Relaxed structures from a DFT study of interstitial H in amorphous Ga-Zn oxide (Ga:Zn = 2:1)

They can include metastable forms and reference structures, such as a clean host or a free molecule. Learned potentials proposed many of the starting structures, and made any amorphous part.

A periodic cell (Ga48HO96Zn24, charge +1), relaxed in r2SCAN:
169
Lattice="12.8389 0 0 0 12.8389 0 0 0 12.8389" pbc="T T T"
Zn 9.279 7.809 0.048
O 1.424 3.987 0.091
Zn 4.453 8.181 0.244
O 11.204 10.792 0.214
Ga 12.419 3.929 0.308
O 11.835 2.157 0.421
O 0.75 12.554 0.421
O 4.703 6.259 0.553
O 5.236 12.227 0.566
O 5.867 9.498 0.68
O 6.936 4.578 0.774
Ga 10.065 1.393 0.888
Zn 3.371 11.262 0.921
O 9.191 12.52 0.937
Zn 2.655 2.766 1.061
O 7.675 7.562 1.18
Ga 7.248 2.814 1.331
O 3.163 9.222 1.264
Ga 11.932 6.665 1.406
O 10.749 8.061 1.407
Ga 12.781 0.941 1.503
O 9.028 2.693 1.702
Ga 1.393 8.85 1.686
O 11.675 4.849 1.753
Ga 11.286 9.814 1.761
Ga 7.396 5.94 1.979
Ga 7.013 9.028 2.121
O 1.305 1.935 2.209
O 3.935 3.785 2.15
Ga 4.368 5.597 2.206
O 0.729 7.136 2.172
O 11.186 0.746 2.439
O 0.187 10.14 2.369
O 7.407 10.846 2.387
Zn 5.785 11.899 2.533
Ga 8.962 11.785 2.64
Zn 10.13 4.034 2.662
O 9.012 5.625 2.77
O 3.841 11.498 2.838
O 6.399 2.37 2.927
O 10.205 10.521 3.048
O 5.973 5.823 3.126
Zn 3.921 9.479 3.115
O 3.293 6.526 3.313
Ga 1.545 6.08 3.473
O 5.657 8.869 3.472
Ga 4.774 2.981 3.611
O 8.731 0.377 3.833
O 2.141 9.21 3.768
Ga 1.732 2.48 3.884
O 8.215 8.351 3.904
O 1.307 4.332 4.01
Ga 10.442 1.257 4.081
O 3.437 1.72 4.064
Ga 0.938 10.62 4.066
O 5.689 0.037 4.192
Ga 9.185 6.787 4.175
Ga 7.096 1.206 4.31
O 10.191 3.037 4.304
Ga 3.604 12.663 4.324
O 10.836 7.556 4.444
O 1.639 12.302 4.402
Zn 10.447 9.543 4.721
Zn 5.128 6.018 4.873
Ga 6.776 8.81 4.937
O 4.865 4.068 5.078
O 0.913 6.74 5.087
O 12.36 10.242 5.189
Zn 2.387 8.05 5.327
O 11.361 0.439 5.39
O 0.739 2.314 5.406
Zn 8.832 3.608 5.553
O 8.747 5.634 5.579
Ga 12.02 6.838 5.616
Zn 0.407 0.402 5.709
O 7.282 2.39 5.678
Ga 0.552 4.12 5.772
O 6.414 7.288 6.015
O 6.767 10.286 6.005
O 3.786 6.895 6.066
O 3.913 12.106 6.129
O 11.789 5.055 6.155
O 9.794 10.412 6.267
Zn 10.661 12.002 6.515
Zn 5.706 3.258 6.593
O 1.798 9.335 6.571
Ga 0.029 9.591 6.825
Ga 7.922 6.564 6.931
Ga 5.375 11.156 6.857
O 11.937 7.962 7.098
O 1.711 4.498 7.157
Ga 3.156 5.688 7.276
Zn 5.044 7.97 7.262
O 8.87 8.083 7.28
Zn 8.275 10.029 7.293
O 1.182 0.101 7.431
O 9.522 3.385 7.406
Ga 3.003 0.048 7.558
O 4.584 9.722 7.674
Ga 10.852 4.572 7.771
O 4.326 4.408 7.874
O 3.777 1.633 7.972
Zn 2.683 9.754 8.125
O 5.96 12.336 8.146
Ga 10.46 7.853 8.192
O 6.48 2.981 8.41
O 7.518 5.567 8.378
O 0.011 10.506 8.367
O 10.967 12.288 8.372
Zn 2.841 3.186 8.465
O 2.27 6.602 8.615
Ga 8.298 2.894 8.694
O 12.358 4.103 8.672
O 10.212 6.079 8.738
Zn 5.517 1.325 8.784
O 4.929 6.962 8.921
Zn 5.798 4.864 9.01
Ga 0.833 5.422 8.987
O 2.795 11.641 9.029
O 7.813 10.489 9.121
Ga 0.878 12.16 9.142
O 8.371 1.16 9.413
O 10.43 9.161 9.51
Ga 11.373 10.808 9.536
Ga 10.065 0.45 9.596
Zn 0.096 2.478 9.64
O 11.081 1.95 9.83
Ga 6.57 11.728 9.801
O 1.79 4.014 9.934
Ga 8.604 5.87 9.962
O 12.688 6.698 9.95
Ga 3.344 7.428 10.009
O 7.846 7.739 10.024
O 2.596 9.132 9.977
O 1.171 0.972 10.069
O 8.866 3.971 10.15
Ga 6.113 7.386 10.311
Ga 8.702 9.367 10.26
O 5.732 0.618 10.59
Ga 3.486 10.656 10.551
O 12.836 11.335 10.646
O 10.113 11.771 10.68
O 6.453 5.564 10.82
O 5.321 10.684 10.768
Ga 10.201 3.019 11.031
Ga 11.405 6.029 11.092
O 4.731 8.038 11.223
Zn 7.667 1.086 11.375
O 2.43 6.554 11.403
O 11.506 4.201 11.529
Ga 2.347 4.755 11.547
O 9.665 6.469 11.459
Zn 0.821 7.717 11.516
O 7.566 11.848 11.614
O 4.145 4.073 11.691
Zn 1.925 0.49 11.762
H 4.013 3.099 11.878
O 9.398 1.712 12.007
O 2.778 11.537 11.971
O 8.844 9.56 12.082
Ga 5.061 0.893 12.32
Ga 9.466 11.334 12.336
Ga 5.638 5.046 12.366
Ga 6.191 10.901 12.442
Ga 0.134 10.976 12.433
O 3.406 1.665 12.464
O 12.482 6.459 12.53
O 6.486 1.994 12.742
O 0.732 9.22 12.743

A periodic cell (Ga48HO96Zn24, charge +1), relaxed in HSE06:
169
Lattice="12.8389 0 0 0 12.8389 0 0 0 12.8389" pbc="T T T"
O 1.416 3.98 0.084
Zn 9.281 7.812 0.051
Zn 4.466 8.179 0.244
O 11.208 10.779 0.216
Ga 12.415 3.928 0.315
O 11.83 2.162 0.429
O 0.73 12.556 0.408
O 4.695 6.253 0.558
O 5.232 12.224 0.564
O 5.877 9.498 0.678
O 6.919 4.579 0.778
Ga 10.061 1.395 0.887
Zn 3.378 11.258 0.92
O 9.207 12.514 0.931
Zn 2.649 2.763 1.06
O 7.68 7.565 1.191
Ga 7.244 2.819 1.331
O 3.163 9.222 1.264
Ga 11.946 6.665 1.406
O 10.766 8.057 1.402
Ga 12.777 0.941 1.496
O 9.023 2.697 1.69
Ga 1.396 8.849 1.679
O 11.674 4.855 1.75
Ga 11.296 9.808 1.762
Ga 7.388 5.943 1.978
Ga 7.013 9.031 2.127
O 1.301 1.925 2.21
O 3.935 3.777 2.152
Ga 4.366 5.586 2.206
O 0.74 7.135 2.169
O 11.185 0.749 2.431
O 0.194 10.127 2.373
O 7.413 10.849 2.379
Zn 5.789 11.899 2.54
Ga 8.968 11.782 2.632
Zn 10.119 4.04 2.656
O 8.995 5.624 2.78
O 3.847 11.507 2.843
O 6.4 2.372 2.925
O 10.206 10.515 3.037
O 5.965 5.832 3.118
Zn 3.919 9.492 3.111
O 3.291 6.501 3.317
Ga 1.545 6.076 3.472
O 5.659 8.889 3.472
Ga 4.774 2.971 3.607
O 8.736 0.375 3.82
O 2.151 9.209 3.783
Ga 1.728 2.482 3.879
O 8.2 8.345 3.903
O 1.301 4.33 4.005
Ga 10.447 1.253 4.073
O 3.43 1.721 4.059
Ga 0.947 10.611 4.066
O 5.691 0.056 4.187
Ga 9.176 6.793 4.176
Ga 7.106 1.209 4.3
O 10.19 3.029 4.292
Ga 3.602 12.667 4.326
O 1.645 12.289 4.407
O 10.822 7.557 4.458
Zn 10.465 9.564 4.727
Zn 5.115 6.012 4.868
Ga 6.77 8.814 4.936
O 4.881 4.057 5.068
O 0.899 6.734 5.075
O 12.378 10.23 5.188
Zn 2.37 8.04 5.338
O 11.362 0.431 5.379
O 0.738 2.32 5.398
Zn 8.851 3.61 5.555
O 8.74 5.644 5.58
Ga 12.014 6.838 5.615
Zn 0.41 0.407 5.707
O 7.3 2.387 5.665
Ga 0.561 4.123 5.769
O 6.412 7.295 6.012
O 6.763 10.289 6.001
O 3.78 6.887 6.071
O 3.924 12.125 6.133
O 11.801 5.057 6.156
O 9.794 10.434 6.265
Zn 10.637 12.034 6.537
Zn 5.731 3.252 6.578
O 1.784 9.302 6.6
Ga 0.026 9.589 6.83
Ga 7.918 6.574 6.926
Ga 5.38 11.164 6.856
O 1.725 4.492 7.147
O 11.925 7.968 7.09
Ga 3.16 5.685 7.285
Zn 5.039 7.963 7.261
O 8.858 8.091 7.287
Zn 8.274 10.041 7.286
O 1.191 0.105 7.429
O 9.53 3.398 7.414
Ga 3.006 0.052 7.564
O 4.585 9.724 7.644
Ga 10.864 4.579 7.769
O 4.336 4.41 7.87
O 3.78 1.621 8.006
Zn 2.701 9.76 8.121
Ga 10.452 7.866 8.181
O 5.969 12.328 8.155
O 12.819 10.54 8.344
O 6.494 2.978 8.398
O 7.517 5.588 8.381
O 10.942 12.308 8.388
Zn 2.854 3.194 8.453
O 2.273 6.587 8.624
Ga 8.308 2.902 8.698
O 12.368 4.11 8.666
O 10.212 6.091 8.713
Zn 5.531 1.32 8.794
O 4.923 6.966 8.921
Zn 5.811 4.85 9.008
Ga 0.839 5.418 9.001
O 2.788 11.636 9.026
O 7.807 10.48 9.127
Ga 0.874 12.156 9.134
O 8.378 1.179 9.424
O 10.421 9.175 9.496
Ga 11.36 10.822 9.532
Ga 10.064 0.467 9.621
Zn 0.086 2.474 9.64
O 11.071 1.97 9.841
Ga 6.564 11.713 9.809
O 1.793 4.01 9.934
Ga 8.628 5.885 9.942
O 12.688 6.686 9.958
Ga 3.349 7.427 10.012
O 7.84 7.73 10.041
O 2.611 9.129 9.972
O 1.15 0.958 10.067
O 8.869 3.988 10.146
Ga 6.109 7.361 10.309
Ga 8.697 9.356 10.256
O 5.738 0.61 10.599
Ga 3.475 10.659 10.553
O 12.836 11.312 10.634
O 10.122 11.788 10.695
O 6.424 5.548 10.821
O 5.308 10.689 10.775
Ga 10.189 3.033 11.039
Ga 11.414 6.029 11.106
O 4.738 8.028 11.222
Zn 7.667 1.074 11.385
O 2.432 6.544 11.395
O 9.678 6.481 11.444
O 11.493 4.207 11.547
Ga 2.342 4.749 11.546
Zn 0.828 7.712 11.519
O 7.562 11.832 11.614
O 4.131 4.061 11.713
Zn 1.925 0.485 11.755
H 3.999 3.091 11.897
O 9.397 1.72 12.009
O 2.773 11.534 11.972
O 8.86 9.558 12.07
Ga 5.062 0.891 12.323
Ga 9.475 11.324 12.337
Ga 5.622 5.042 12.369
Ga 6.183 10.903 12.443
Ga 0.127 10.974 12.424
O 3.409 1.658 12.466
O 12.492 6.457 12.535
O 0.737 9.223 12.743
O 6.487 1.98 12.754

A periodic cell (Ga48HO96Zn24, charge -1), relaxed in r2SCAN:
169
Lattice="12.8389 0 0 0 12.8389 0 0 0 12.8389" pbc="T T T"
Zn 9.263 7.821 0.053
O 11.208 10.787 0.18
Ga 12.451 3.994 0.312
Zn 4.446 8.199 0.272
O 0.683 12.58 0.393
O 11.811 2.216 0.464
O 5.233 12.254 0.547
O 4.752 6.309 0.608
O 5.877 9.517 0.668
O 6.925 4.584 0.762
Ga 10.069 1.404 0.89
Zn 3.368 11.34 0.898
O 9.201 12.513 0.925
Zn 2.679 2.836 1.059
O 7.674 7.579 1.202
O 3.156 9.268 1.259
Ga 7.239 2.842 1.355
O 10.727 8.095 1.385
Ga 12.789 0.99 1.502
Ga 11.939 6.713 1.46
O 9.027 2.703 1.697
Ga 1.38 8.922 1.702
Ga 11.301 9.837 1.744
O 11.688 4.878 1.794
H 1.844 5.22 1.787
Ga 7.346 5.945 1.97
O 4.014 3.792 2.148
Ga 7.004 9.05 2.12
O 1.302 1.963 2.24
Ga 4.313 5.639 2.236
O 0.598 7.357 2.299
O 0.19 10.269 2.337
O 11.185 0.738 2.438
O 7.41 10.863 2.384
Zn 5.785 11.935 2.498
Zn 10.128 4.047 2.648
Ga 8.971 11.788 2.633
O 8.97 5.614 2.768
O 3.843 11.528 2.824
O 6.418 2.375 2.962
O 10.208 10.517 3.042
O 5.958 5.824 3.147
Zn 3.914 9.506 3.108
Ga 1.602 5.905 3.204
O 3.351 6.609 3.451
O 5.655 8.905 3.471
Ga 4.781 2.996 3.63
O 8.736 0.375 3.83
O 2.137 9.274 3.764
Ga 1.746 2.433 3.935
O 8.209 8.351 3.932
Ga 10.447 1.259 4.074
O 3.469 1.702 4.095
Ga 0.924 10.658 4.056
O 5.711 0.016 4.195
O 1.563 4.263 4.187
Ga 9.144 6.763 4.181
Ga 7.102 1.2 4.326
O 10.175 3.036 4.294
Ga 3.623 12.66 4.328
O 10.804 7.519 4.431
O 1.645 12.322 4.424
Zn 10.434 9.498 4.701
Zn 5.022 6.028 4.858
O 0.888 6.599 4.914
Ga 6.753 8.794 4.948
O 4.894 4.061 5.108
Zn 2.333 7.905 5.176
O 12.364 10.23 5.186
O 11.342 0.409 5.381
O 0.683 2.283 5.429
Ga 12.048 6.78 5.537
Zn 8.833 3.595 5.563
O 8.714 5.611 5.588
Zn 0.384 0.395 5.731
O 7.296 2.362 5.713
Ga 0.61 4.12 5.787
O 6.385 7.288 6.031
O 6.757 10.279 6.011
O 3.757 6.878 6.133
O 3.917 12.07 6.128
O 11.808 5.021 6.164
O 9.779 10.376 6.243
Zn 10.666 11.951 6.492
Zn 5.725 3.277 6.625
O 1.8 9.143 6.559
Ga 0.053 9.515 6.795
Ga 7.881 6.539 6.942
Ga 5.372 11.133 6.881
O 11.923 7.907 7.041
O 1.705 4.469 7.224
Ga 3.145 5.657 7.323
Zn 5.01 7.934 7.295
O 8.85 8.057 7.256
Zn 8.267 9.999 7.284
O 1.184 0.063 7.431
O 9.531 3.371 7.415
Ga 3.005 0.012 7.557
O 4.589 9.702 7.705
Ga 10.862 4.57 7.777
O 4.336 4.386 7.911
O 3.772 1.6 7.964
Ga 10.449 7.817 8.149
Zn 2.671 9.669 8.096
O 5.937 12.338 8.162
O 0.009 10.469 8.319
O 10.966 12.273 8.348
O 6.48 2.97 8.437
O 7.487 5.537 8.388
Zn 2.853 3.152 8.488
Ga 8.3 2.889 8.7
O 12.333 4.104 8.73
O 10.185 6.067 8.733
O 2.259 6.57 8.66
Zn 5.493 1.335 8.82
O 4.92 6.933 8.968
O 2.787 11.587 9.009
Zn 5.767 4.837 9.116
Ga 0.832 5.394 9.05
O 7.802 10.498 9.103
Ga 0.887 12.129 9.14
O 8.387 1.151 9.414
O 10.417 9.148 9.456
Ga 11.374 10.78 9.492
Ga 10.08 0.438 9.589
Zn 0.135 2.484 9.692
Ga 6.559 11.731 9.808
O 11.116 1.92 9.858
O 1.791 3.955 9.923
Ga 8.551 5.858 9.993
O 12.675 6.688 9.991
O 7.829 7.765 9.982
O 2.592 9.089 9.962
O 1.184 0.933 10.067
Ga 3.33 7.381 10.057
O 8.871 3.954 10.156
Ga 8.703 9.373 10.235
Ga 6.108 7.399 10.343
O 5.716 0.647 10.619
Ga 3.454 10.618 10.552
O 12.821 11.3 10.611
O 10.105 11.741 10.648
O 5.291 10.704 10.769
O 6.55 5.613 10.867
Ga 10.209 3 11.034
Ga 11.382 6.028 11.117
O 4.718 8.051 11.247
Zn 7.66 1.074 11.392
O 2.42 6.469 11.418
Ga 2.52 4.624 11.525
O 9.643 6.494 11.455
O 4.259 4.063 11.593
O 11.459 4.212 11.559
Zn 0.842 7.637 11.593
O 7.56 11.841 11.59
Zn 1.903 0.495 11.786
O 9.409 1.681 11.999
O 2.667 11.451 11.962
O 8.847 9.561 12.056
Ga 5.014 1.008 12.337
Ga 9.481 11.328 12.321
Ga 5.577 5.03 12.357
Ga 6.167 10.935 12.438
Ga 0.158 10.973 12.408
O 12.471 6.396 12.584
O 3.313 1.442 12.713
O 1.4 3.797 12.743
O 0.708 9.206 12.742
O 6.529 1.943 12.794

A periodic cell (Ga48HO96Zn24, charge -1), relaxed in HSE06:
169
Lattice="12.8389 0 0 0 12.8389 0 0 0 12.8389" pbc="T T T"
Zn 9.265 7.823 0.058
O 11.213 10.773 0.183
Ga 12.446 3.989 0.316
Zn 4.46 8.199 0.272
O 0.666 12.577 0.384
O 11.808 2.216 0.469
O 5.233 12.249 0.547
O 4.749 6.306 0.613
O 5.889 9.517 0.667
O 6.915 4.586 0.764
Ga 10.066 1.406 0.89
Zn 3.377 11.336 0.896
O 9.217 12.507 0.921
Zn 2.678 2.826 1.048
O 7.679 7.581 1.214
O 3.157 9.271 1.259
Ga 7.235 2.846 1.352
O 10.743 8.091 1.384
Ga 12.786 0.988 1.496
Ga 11.954 6.713 1.456
O 9.022 2.704 1.688
Ga 1.383 8.921 1.689
Ga 11.31 9.831 1.746
O 11.685 4.884 1.785
H 1.84 5.208 1.789
Ga 7.341 5.946 1.971
Ga 7.006 9.051 2.127
O 1.3 1.951 2.24
O 4.008 3.783 2.152
Ga 4.312 5.624 2.231
O 0.616 7.353 2.282
O 0.198 10.253 2.342
O 11.186 0.745 2.431
O 7.417 10.864 2.378
Zn 5.79 11.932 2.507
Zn 10.119 4.053 2.642
Ga 8.978 11.785 2.626
O 8.957 5.615 2.778
O 3.849 11.536 2.831
O 6.419 2.378 2.957
O 10.212 10.514 3.033
O 5.952 5.824 3.138
Zn 3.911 9.519 3.105
Ga 1.605 5.902 3.209
O 3.356 6.581 3.455
O 5.657 8.921 3.471
Ga 4.781 2.987 3.626
O 8.741 0.375 3.817
O 2.149 9.269 3.781
Ga 1.744 2.44 3.927
O 8.193 8.346 3.929
Ga 10.451 1.256 4.068
O 3.462 1.702 4.091
Ga 0.933 10.643 4.058
O 5.716 0.034 4.191
O 1.545 4.261 4.186
Ga 9.138 6.771 4.182
Ga 7.112 1.205 4.314
O 10.178 3.03 4.283
Ga 3.62 12.663 4.33
O 10.793 7.521 4.448
O 1.65 12.305 4.43
Zn 10.452 9.518 4.708
Zn 5.002 6.018 4.849
O 0.874 6.602 4.901
Ga 6.748 8.798 4.946
O 4.904 4.048 5.1
Zn 2.316 7.899 5.193
O 12.378 10.214 5.185
O 11.342 0.404 5.372
O 0.687 2.283 5.42
Ga 12.042 6.779 5.538
Zn 8.853 3.599 5.566
O 8.711 5.623 5.589
Zn 0.389 0.396 5.726
O 7.314 2.361 5.698
Ga 0.613 4.113 5.792
O 6.385 7.297 6.029
O 6.752 10.282 6.007
O 3.75 6.868 6.139
O 3.927 12.091 6.133
O 11.818 5.022 6.17
O 9.77 10.405 6.235
Zn 10.639 11.986 6.515
Zn 5.746 3.268 6.61
O 1.784 9.122 6.584
Ga 0.047 9.513 6.802
Ga 7.881 6.552 6.937
Ga 5.375 11.142 6.879
O 11.911 7.911 7.037
O 1.715 4.46 7.217
Ga 3.146 5.652 7.331
Zn 5.005 7.928 7.291
O 8.844 8.066 7.265
Zn 8.265 10.009 7.278
O 1.191 0.067 7.43
O 9.539 3.384 7.423
Ga 3.006 0.018 7.563
O 4.588 9.704 7.675
Ga 10.871 4.577 7.781
O 4.343 4.388 7.91
O 3.775 1.59 7.998
Ga 10.444 7.825 8.147
Zn 2.685 9.68 8.09
O 5.947 12.329 8.169
O 12.82 10.499 8.3
O 6.495 2.967 8.424
O 7.489 5.559 8.388
O 10.941 12.29 8.364
Zn 2.864 3.16 8.483
Ga 8.309 2.894 8.703
O 12.34 4.11 8.728
O 10.184 6.075 8.72
O 2.26 6.556 8.667
Zn 5.507 1.329 8.828
O 4.914 6.939 8.967
O 2.781 11.585 9.005
Zn 5.782 4.833 9.102
Ga 0.837 5.39 9.065
O 7.802 10.491 9.11
Ga 0.883 12.126 9.132
O 8.393 1.167 9.424
O 10.411 9.159 9.447
Ga 11.362 10.793 9.491
Ga 10.079 0.453 9.613
Zn 0.127 2.482 9.697
Ga 6.556 11.717 9.814
O 11.106 1.936 9.871
O 1.792 3.952 9.927
Ga 8.561 5.869 9.981
O 12.671 6.678 9.995
O 7.822 7.76 9.999
O 2.607 9.089 9.954
O 1.164 0.92 10.066
Ga 3.332 7.381 10.057
O 8.871 3.967 10.153
Ga 8.7 9.363 10.233
Ga 6.103 7.38 10.341
Ga 3.448 10.62 10.549
O 5.721 0.64 10.627
O 12.822 11.282 10.6
O 10.116 11.758 10.664
O 5.282 10.706 10.773
O 6.53 5.602 10.865
Ga 10.196 3.012 11.042
Ga 11.383 6.027 11.126
O 4.721 8.041 11.246
Zn 7.659 1.063 11.403
O 2.418 6.466 11.407
O 9.648 6.501 11.444
Ga 2.513 4.625 11.528
O 4.242 4.059 11.63
O 11.446 4.218 11.575
Zn 0.84 7.633 11.59
O 7.557 11.827 11.59
Zn 1.901 0.482 11.78
O 9.406 1.691 12.004
O 8.863 9.559 12.047
O 2.67 11.448 11.96
Ga 5.015 1.001 12.338
Ga 9.49 11.318 12.322
Ga 5.569 5.032 12.36
Ga 6.162 10.936 12.437
Ga 0.149 10.97 12.399
O 12.468 6.405 12.58
O 3.315 1.431 12.703
O 1.392 3.806 12.747
O 0.715 9.211 12.737
O 6.526 1.931 12.805

A periodic cell (Ga48HO96Zn24, charge +1), relaxed in r2SCAN:
169
Lattice="12.8389 0 0 0 12.8389 0 0 0 12.8389" pbc="T T T"
Zn 9.271 7.849 0.036
O 1.362 4.089 0.212
Zn 4.407 8.169 0.222
O 11.19 10.812 0.173
Ga 12.349 4.054 0.255
O 0.699 12.59 0.346
O 11.8 2.26 0.43
O 5.287 12.22 0.508
O 4.733 6.299 0.598
O 5.841 9.501 0.614
O 6.864 4.574 0.808
Ga 10.037 1.431 0.853
Zn 3.467 11.227 0.891
O 9.202 12.544 0.869
O 7.696 7.578 1.2
Ga 7.202 2.821 1.347
O 3.163 9.233 1.256
Ga 12.742 0.986 1.416
Ga 11.879 6.738 1.416
O 10.713 8.141 1.403
O 8.988 2.694 1.7
O 11.582 4.926 1.708
Ga 1.382 8.948 1.685
Ga 11.293 9.881 1.749
Zn 1.964 3.579 2.005
Ga 7.364 5.947 1.968
Ga 6.982 9.054 2.03
O 0.657 7.275 2.162
O 1.239 1.817 2.323
O 3.853 3.932 2.28
Ga 4.376 5.716 2.279
O 0.192 10.261 2.345
O 7.482 10.827 2.275
O 11.168 0.739 2.403
Zn 5.883 11.889 2.434
Zn 10.102 4.054 2.622
Ga 9.003 11.816 2.571
O 8.962 5.616 2.78
O 3.988 11.419 2.818
O 6.308 2.346 2.921
Zn 3.939 9.386 3.105
O 10.237 10.577 3.058
O 5.986 5.901 3.179
O 3.261 6.766 3.237
Ga 1.526 6.266 3.443
O 5.734 8.869 3.446
Ga 4.675 2.98 3.63
O 1.194 4.484 3.672
O 8.734 0.4 3.763
O 2.13 9.302 3.766
Ga 10.418 1.298 4.02
Ga 1.669 1.357 4.019
O 8.373 8.367 4.048
O 3.533 1.554 4.109
Ga 0.922 10.708 4.066
Ga 9.232 6.728 4.199
O 5.855 12.752 4.183
Ga 7.12 1.235 4.28
O 10.203 3.072 4.261
O 1.776 12.362 4.301
Ga 3.928 12.546 4.328
O 10.914 7.473 4.388
Zn 10.304 9.422 4.641
Ga 6.827 8.764 4.927
Zn 5.246 5.965 4.964
O 4.88 4.047 5.102
O 0.992 6.793 5.126
O 12.339 10.364 5.179
O 0.676 2.254 5.262
Zn 2.465 8.104 5.32
O 11.152 0.568 5.506
Ga 0.692 4.099 5.456
Zn 8.877 3.588 5.558
O 8.792 5.6 5.612
Ga 12.083 6.8 5.61
O 7.313 2.392 5.662
O 3.821 6.874 6.049
O 6.454 7.256 6.037
O 6.777 10.22 6.02
O 11.901 5 6.066
O 3.96 12.014 6.135
Zn 12.773 0.844 6.35
O 9.817 10.271 6.259
Zn 10.613 11.88 6.386
O 1.808 9.396 6.52
Zn 5.724 3.251 6.607
Ga 0.025 9.615 6.768
O 1.866 4.297 6.862
Ga 5.406 11.072 6.908
Ga 7.957 6.523 6.96
O 11.957 7.967 7.058
Ga 3.123 5.604 7.172
Zn 5.058 7.904 7.289
O 8.89 8.032 7.337
Zn 8.284 9.955 7.289
O 9.607 3.387 7.395
Ga 3.031 0.015 7.523
O 1.194 0.117 7.463
Ga 10.965 4.573 7.704
O 4.585 9.655 7.712
O 3.784 1.605 7.936
O 4.335 4.398 7.885
Zn 2.663 9.713 8.11
O 5.987 12.321 8.119
Ga 10.514 7.823 8.192
O 0.041 10.493 8.339
O 11.017 12.295 8.256
O 6.506 2.967 8.393
Zn 2.829 3.183 8.399
O 7.518 5.516 8.39
O 2.245 6.519 8.538
O 12.47 4.145 8.631
Zn 5.526 1.319 8.745
Ga 8.331 2.925 8.651
O 10.265 6.044 8.734
O 4.916 6.914 8.947
O 2.813 11.616 9
Zn 5.774 4.833 9.065
O 7.835 10.475 9.093
Ga 0.842 5.464 9.15
Ga 0.925 12.14 9.179
O 8.445 1.184 9.352
Ga 10.135 0.47 9.494
O 10.445 9.153 9.491
Ga 11.387 10.806 9.468
Zn 0.191 2.533 9.698
O 11.167 1.964 9.768
Ga 6.612 11.734 9.769
O 2.583 9.093 9.95
O 1.795 3.98 9.984
Ga 8.583 5.852 9.965
O 12.667 6.79 9.965
Ga 3.319 7.373 9.976
O 7.807 7.72 10.013
O 1.203 0.957 10.083
O 8.874 3.963 10.14
Ga 8.703 9.326 10.22
Ga 6.082 7.35 10.356
O 5.817 0.625 10.536
Ga 3.502 10.607 10.534
O 0 11.312 10.612
O 10.148 11.798 10.598
O 5.342 10.689 10.721
O 6.439 5.545 10.862
Ga 10.247 3.021 10.957
Ga 11.365 6.091 11.062
O 4.678 8.047 11.207
Zn 7.735 1.114 11.307
O 2.37 6.482 11.333
O 11.526 4.246 11.432
O 9.63 6.494 11.45
Ga 2.452 4.668 11.639
Zn 0.829 7.713 11.562
O 7.601 11.853 11.562
Zn 1.943 0.472 11.776
O 4.133 3.974 11.786
O 9.456 1.727 11.951
O 8.837 9.577 12.036
O 2.796 11.5 11.958
H 3.601 2.517 12.222
Ga 5.157 0.893 12.263
Ga 9.479 11.357 12.256
O 3.461 1.549 12.442
Ga 5.529 4.982 12.379
Ga 6.23 10.89 12.378
Ga 0.119 10.99 12.401
O 12.42 6.485 12.535
O 6.573 1.951 12.729
O 0.725 9.249 12.739
